Relaxed surfaces of NdAuGa3 (I4mm)

Miller indices refer to the conventional cell with roughly a = 4.3 Å, c = 10.8 Å. A slab's termination, or an adsorbate's site, needn't be the most stable one. Unless it was free, the lattice is the bulk crystal's, which may come from another functional.

A (112) slab (3 Au, 9 Ga and 3 Nd atoms), relaxed in RPBE with the first 8 atoms held:
15
Lattice="6.1886 0 0 0 6.3194 0 0 0 22.151" pbc="T T F"
Ga 1.757 1.423 6.857
Ga 4.432 1.423 6.857
Au 0 3.349 6.868
Nd 3.094 4.717 7.363
Ga 0 5.862 7.447
Au 3.094 1.989 9.208
Ga 1.547 6.312 9.861
Ga 4.641 6.312 9.861
Nd 0 3.273 9.868
Ga 3.094 4.216 10.458
Au 0 0.419 12.071
Nd 3.094 1.7 12.442
Ga 1.734 4.81 12.753
Ga 4.455 4.81 12.753
Ga 0 2.804 13.151

A (112) slab (3 Au, 9 Ga and 3 Nd atoms), relaxed in RPBE with the first 9 atoms held:
15
Lattice="6.1886 0 0 0 6.3194 0 0 0 22.151" pbc="T T F"
Ga 0 2.781 6.466
Ga 1.736 4.79 6.903
Ga 4.453 4.79 6.903
Nd 3.094 1.683 7.195
Au 0 0.402 7.574
Ga 3.094 4.189 9.208
Nd 0 3.296 9.709
Ga 1.547 6.312 9.79
Ga 4.641 6.312 9.79
Au 3.094 1.972 10.439
Ga 0 5.861 12.207
Nd 3.094 4.713 12.286
Ga 1.757 1.42 12.794
Ga 4.431 1.42 12.794
Au 0 3.347 12.786

A (112) slab with H added as an adsorbate (3 Au, 9 Ga, 1 H and 3 Nd atoms), relaxed in RPBE with the first 8 atoms held:
16
Lattice="6.1886 0 0 0 6.3194 0 0 0 22.151" pbc="T T F"
Ga 1.757 1.423 6.857
Ga 4.432 1.423 6.857
Au 0 3.349 6.868
Nd 3.094 4.717 7.363
Ga 0 5.862 7.447
Au 3.094 1.989 9.208
Ga 1.547 6.312 9.861
Ga 4.641 6.312 9.861
Nd 0 3.255 10.021
Ga 3.094 4.244 10.394
Au 0 0.522 12.021
Nd 3.094 1.668 12.385
Ga 1.756 4.894 12.676
Ga 4.433 4.894 12.676
Ga 0 2.926 13.19
H 0 2.801 14.778

A (112) slab with H added as an adsorbate (3 Au, 9 Ga, 1 H and 3 Nd atoms), relaxed in RPBE with the first 8 atoms held:
16
Lattice="6.1886 0 0 0 6.3194 0 0 0 22.151" pbc="T T F"
Ga 1.757 1.423 6.857
Ga 4.432 1.423 6.857
Au 0 3.349 6.868
Nd 3.094 4.717 7.363
Ga 0 5.862 7.447
Au 3.094 1.989 9.208
Ga 1.547 6.312 9.861
Ga 4.641 6.312 9.861
Nd 6.163 3.229 9.922
Ga 3.006 4.223 10.423
Au 0.128 0.519 12.003
Nd 3.241 1.785 12.536
Ga 4.501 4.957 12.519
Ga 1.795 4.911 12.866
Ga 6.182 2.907 13.104
H 5.054 2.49 14.27

A (112) slab with H added as an adsorbate (3 Au, 9 Ga, 1 H and 3 Nd atoms), relaxed in RPBE with the first 9 atoms held:
16
Lattice="6.1886 0 0 0 6.3194 0 0 0 22.151" pbc="T T F"
Ga 0 2.781 6.466
Ga 1.736 4.79 6.903
Ga 4.453 4.79 6.903
Nd 3.094 1.683 7.195
Au 0 0.402 7.574
Ga 3.094 4.189 9.208
Nd 0 3.296 9.709
Ga 1.547 6.312 9.79
Ga 4.641 6.312 9.79
Au 3.104 1.968 10.459
Ga 0.02 6.008 12.075
Nd 3.18 4.916 12.276
Ga 4.639 1.642 12.738
Au 0.114 3.568 12.807
Ga 2.044 1.884 12.971
H 1.65 0.207 13.268

A (112) slab (6 Au, 18 Ga and 6 Nd atoms), relaxed in r2SCAN with the first 10 atoms held:
30
Lattice="6.0851 0 0 0 6.1806 0 0 0 29.9844" pbc="T T F"
Au 0 0.41 13.057
Ga 1.521 4.645 13.704
Ga 4.564 4.645 13.704
Nd 3.043 1.698 13.786
Ga 0 2.571 14.279
Au 3.043 5.092 15.705
Nd 0 0.201 16.434
Ga 1.521 3.147 16.353
Ga 4.564 3.147 16.353
Ga 3.043 1.073 16.928
Au 0 3.232 8.099
Ga 1.751 1.39 8.251
Ga 4.334 1.39 8.251
Ga 0 5.708 8.447
Nd 3.043 4.586 8.607
Au 3.043 1.891 10.578
Ga 1.387 6.159 10.886
Ga 4.698 6.159 10.886
Nd 0 3.164 11.144
Ga 3.043 4.174 11.622
Au 0 3.457 18.394
Nd 3.043 4.772 18.939
Ga 1.59 1.555 19.135
Ga 4.495 1.555 19.135
Ga 0 5.712 19.528
Au 3.043 2.145 21.243
Nd 0 3.342 21.581
Ga 1.31 0.221 21.801
Ga 4.775 0.221 21.801
Ga 3.043 4.522 22.13

A (110) slab (10 Au, 30 Ga and 10 Nd atoms), relaxed in r2SCAN:
50
Lattice="6.0851 0 0 0 10.7598 0 0 0 30.7328" pbc="T T F"
Ga 0 6.641 7.852
Nd 3.043 5.318 8.073
Au 0 4.137 8.151
Ga 1.725 2.516 9.138
Ga 4.36 2.516 9.138
Ga 1.751 7.987 9.191
Ga 4.334 7.987 9.191
Ga 0 0.96 10.24
Au 0 9.249 10.61
Nd 3.043 10.713 10.773
Au 3.043 3.926 11.002
Nd 0 5.325 10.978
Ga 3.043 6.401 10.956
Ga 1.395 2.431 12.2
Ga 4.69 2.431 12.2
Ga 1.451 7.925 12.286
Ga 4.634 7.925 12.286
Ga 3.043 1.035 13.711
Au 3.043 9.282 13.763
Nd 0 10.722 13.768
Au 0 3.9 13.871
Nd 3.043 5.343 13.957
Ga 0 6.417 13.953
Ga 1.573 2.529 15.355
Ga 4.512 2.529 15.355
Ga 1.573 7.909 15.377
Ga 4.512 7.909 15.377
Ga 0 1.037 16.78
Nd 3.043 10.723 16.776
Au 0 9.28 16.861
Au 3.043 3.902 16.97
Nd 0 5.342 16.965
Ga 3.043 6.415 17.022
Ga 1.451 2.545 18.447
Ga 4.634 2.545 18.447
Ga 1.395 7.81 18.533
Ga 4.69 7.81 18.533
Au 3.043 9.306 19.731
Ga 3.043 1.022 19.777
Nd 0 10.705 19.755
Nd 3.043 5.333 19.96
Au 0 3.87 20.123
Ga 0 6.34 20.493
Ga 1.751 2.607 21.542
Ga 4.334 2.607 21.542
Ga 1.725 7.895 21.595
Ga 4.36 7.895 21.595
Au 0 9.517 22.581
Nd 3.043 10.697 22.66
Ga 0 1.261 22.881

A (100) slab (6 Au, 18 Ga and 6 Nd atoms), relaxed in r2SCAN:
30
Lattice="4.3028 0 0 0 10.7598 0 0 0 26.2771" pbc="T T F"
Ga 2.151 8.117 7.52
Ga 2.151 2.472 7.574
Ga 0 6.695 7.661
Au 0 4.068 7.828
Nd 0 10.571 7.919
Ga 0 2.464 9.802
Nd 2.151 5.42 9.807
Ga 2.151 1.02 9.872
Ga 0 7.884 9.979
Au 2.151 9.266 9.958
Au 0 3.84 11.973
Ga 0 6.328 12.044
Ga 2.151 2.47 12.059
Ga 2.151 7.869 12.104
Nd 0 10.73 12.122
Ga 2.151 0.948 14.233
Ga 0 2.49 14.173
Nd 2.151 5.351 14.155
Ga 0 7.85 14.218
Au 2.151 9.219 14.304
Ga 2.151 2.504 16.298
Au 0 3.886 16.319
Ga 0 6.4 16.405
Nd 0 0.04 16.47
Ga 2.151 7.844 16.475
Nd 2.151 5.191 18.358
Au 2.151 9.448 18.45
Ga 2.151 1.315 18.616
Ga 0 7.852 18.703
Ga 0 2.737 18.757

A (213) slab (7 Au, 21 Ga and 7 Nd atoms), relaxed in r2SCAN with the first 13 atoms held:
35
Lattice="6.1806 0 0 1.4978 9.5041 0 0 0 27.2417" pbc="T T F"
Ga 6.142 0.006 11.349
Ga 6.142 2.928 12.197
Ga 4.069 1.307 12.325
Nd 3.196 4.366 12.699
Au 1.907 7.492 12.847
Ga 6.142 5.85 13.045
Ga 6.142 8.772 13.893
Ga 4.069 7.151 14.021
Nd 1.698 0.706 14.395
Au 6.59 3.832 14.543
Ga 4.645 2.19 14.74
Ga 4.645 5.112 15.588
Ga 2.571 3.491 15.717
Ga 3.058 7.155 8.082
Au 4.787 9.064 8.153
Ga 1.299 1.019 8.692
Ga 7.196 8.718 8.759
Ga 1.462 3.536 9.334
Nd 4.625 2.183 9.443
Au 3.391 5.145 9.581
Ga 5.763 4.983 10.382
Ga 1.488 6.721 10.389
Nd 4.704 7.972 11.045
Au 1.897 1.634 11.221
Nd 1.662 6.58 15.975
Au 5.049 0.2 16.335
Ga 4.606 7.938 16.448
Ga 2.672 9.365 17.542
Ga 3.145 1.584 17.567
Nd 6.286 2.955 17.58
Au 5.04 5.851 18.052
Ga 3.131 4.118 18.242
Ga 1.233 5.583 19.03
Ga 3.098 7.339 19.116
Nd 6.285 8.398 19.104
